Relaxed point defects in Fe3Ni13 (Im-3m)

Each is one defect in a periodic cell, named by the atoms that it adds and removes. Nearby atoms may have rearranged, and its site needn't be the most stable one. Unless it was free, the lattice is the bulk crystal's, which may come from another functional.

One Fe vacancy (Fe11Ni52, net moment 70.1 μB), relaxed in r2SCAN:
63
Lattice="7.0118 7.0118 0 0 -7.0118 7.0118 7.0118 0 -7.0118" pbc="T T T"
Ni 8.762 1.753 -7.008
Ni 5.262 0.004 -5.259
Ni 8.762 0.004 -5.259
Ni 7.012 1.75 -5.262
Ni 10.515 1.758 -5.254
Ni 12.263 3.506 -5.254
Ni 10.515 5.254 -5.254
Ni 8.739 3.506 -5.233
Fe 3.506 0 -3.506
Fe 7.012 0.007 -3.506
Ni 5.285 1.779 -3.506
Ni 8.739 1.779 -3.506
Ni 12.263 1.758 -3.506
Ni 10.497 3.506 -3.506
Ni 8.739 5.233 -3.506
Ni 12.263 5.254 -3.506
Ni 7.012 -1.756 -1.756
Ni 5.262 0.004 -1.753
Ni 8.762 0.004 -1.753
Ni 10.515 1.758 -1.758
Ni 5.285 3.506 -1.779
Ni 8.739 3.506 -1.779
Ni 12.263 3.506 -1.758
Ni 10.515 5.254 -1.758
Ni 8.762 7.008 -1.753
Ni 7.012 1.75 -1.75
Ni 7.012 5.262 -1.75
Ni 5.262 -5.259 0.004
Fe 3.506 -3.506 0
Fe 7.012 -3.506 0.007
Ni 5.262 -1.753 0.004
Ni 8.762 -1.753 0.004
Ni 0 0 0
Fe 3.506 0 0
Ni 7.012 0 0
Fe 10.518 0 0
Ni 5.262 1.753 -0.004
Ni 8.762 1.753 -0.004
Fe 3.506 3.506 0
Fe 7.012 3.506 -0.007
Ni 5.262 5.259 -0.004
Ni 8.762 5.259 -0.004
Ni 7.012 -1.75 1.75
Ni 3.509 -5.254 1.758
Ni 1.761 -3.506 1.758
Ni 5.285 -3.506 1.779
Ni 0 -1.756 1.756
Ni 3.509 -1.758 1.758
Ni 5.262 -0.004 1.753
Ni 8.762 -0.004 1.753
Ni 7.012 1.756 1.756
Ni 1.761 -5.254 3.506
Fe 0 -3.506 3.506
Ni 3.527 -3.506 3.506
Ni 1.761 -1.758 3.506
Ni 5.285 -1.779 3.506
Fe 3.506 0 3.506
Fe 7.012 -0.007 3.506
Ni 0 -5.256 5.256
Ni 3.509 -5.254 5.254
Ni 1.761 -3.506 5.254
Ni 3.509 -1.758 5.254
Ni 5.262 -0.004 5.259

One Ni vacancy (Fe12Ni51, net moment 72.4 μB), relaxed in r2SCAN:
63
Lattice="7.0118 7.0118 0 0 -7.0118 7.0118 7.0118 0 -7.0118" pbc="T T T"
Ni 5.28 0 -5.28
Ni 7.012 1.732 -5.28
Ni 10.514 1.754 -5.257
Ni 8.766 3.502 -5.257
Ni 12.269 3.509 -5.257
Ni 10.521 5.257 -5.257
Fe 3.506 0 -3.506
Fe 7.012 0 -3.52
Ni 8.766 1.754 -3.509
Ni 12.269 1.754 -3.502
Fe 7.012 3.506 -3.506
Ni 10.518 3.506 -3.506
Ni 8.766 5.257 -3.502
Ni 12.269 5.257 -3.509
Ni 7.012 -1.75 -1.75
Ni 5.262 0 -1.75
Ni 8.762 0 -1.75
Ni 7.012 1.75 -1.75
Ni 10.521 1.754 -1.754
Ni 8.766 3.509 -1.754
Ni 12.269 3.502 -1.754
Ni 10.514 5.257 -1.754
Ni 1.732 0 -1.732
Ni 7.012 5.28 -1.732
Ni 5.28 -5.28 0
Fe 3.506 -3.506 0
Fe 7.012 -3.52 0
Ni 5.262 -1.75 0
Ni 8.762 -1.75 0
Ni 1.732 -1.732 0
Fe 3.492 0 0
Ni 7.012 0 0
Fe 10.532 0 0
Ni 1.732 1.732 0
Ni 5.262 1.75 0
Ni 8.762 1.75 0
Fe 3.506 3.506 0
Fe 7.012 3.52 0
Ni 5.28 5.28 0
Ni 0 -1.732 1.732
Ni 1.732 0 1.732
Ni 3.509 -5.257 1.754
Ni 1.754 -3.502 1.754
Ni 5.257 -3.509 1.754
Ni 3.502 -1.754 1.754
Ni 7.012 -1.75 1.75
Ni 5.262 0 1.75
Ni 8.762 0 1.75
Ni 7.012 1.75 1.75
Ni 1.754 -5.257 3.509
Ni 5.257 -5.257 3.502
Fe 0 -3.506 3.506
Ni 3.506 -3.506 3.506
Ni 1.754 -1.754 3.502
Ni 5.257 -1.754 3.509
Fe 3.506 0 3.506
Fe 7.012 0 3.52
Ni 0 -5.28 5.28
Ni 3.502 -5.257 5.257
Ni 1.754 -3.509 5.257
Ni 5.257 -3.502 5.257
Ni 3.509 -1.754 5.257
Ni 5.28 0 5.28
